Relaxed crystal structures

Al4GeSb2Se (I-42m), relaxed in r2SCAN+rVV10:
{"group": "I-42m", "cell": {"a": 5.947, "c": 11.893}, "sites": [["Al", "8i", 0.2412, 0.2412, 0.1171], ["Ge", "2a", 0, 0, 0], ["Sb", "4d", 0, 0.5, 0.25], ["Se", "2b", 0, 0, 0.5]]}

Ga4SnAs2Te (I-42m), relaxed in r2SCAN+rVV10:
{"group": "I-42m", "cell": {"a": 5.895, "c": 11.922}, "sites": [["Ga", "8i", 0.2401, 0.2401, 0.1353], ["Sn", "2a", 0, 0, 0], ["As", "4d", 0, 0.5, 0.25], ["Te", "2b", 0, 0, 0.5]]}

Ga4SnAs2S (I-42m), relaxed in r2SCAN+rVV10:
{"group": "I-42m", "cell": {"a": 5.723, "c": 11.528}, "sites": [["Ga", "8i", 0.2594, 0.2594, 0.1281], ["Sn", "2a", 0, 0, 0], ["As", "4d", 0, 0.5, 0.25], ["S", "2b", 0, 0, 0.5]]}

Ga4GeAs2S (I-42m), relaxed in r2SCAN+rVV10:
{"group": "I-42m", "cell": {"a": 5.61, "c": 11.273}, "sites": [["Ga", "8i", 0.247, 0.247, 0.124], ["Ge", "2a", 0, 0, 0], ["As", "4d", 0, 0.5, 0.25], ["S", "2b", 0, 0, 0.5]]}
